Relaxed crystal structures

TiSe (Pnma), relaxed in r2SCAN+rVV10:
{"group": "Pnma", "cell": {"a": 6.449, "b": 3.475, "c": 6.203}, "sites": [["Ti", "4c", 0.006, 0.25, 0.1925], ["Se", "4c", 0.2164, 0.25, 0.5825]]}
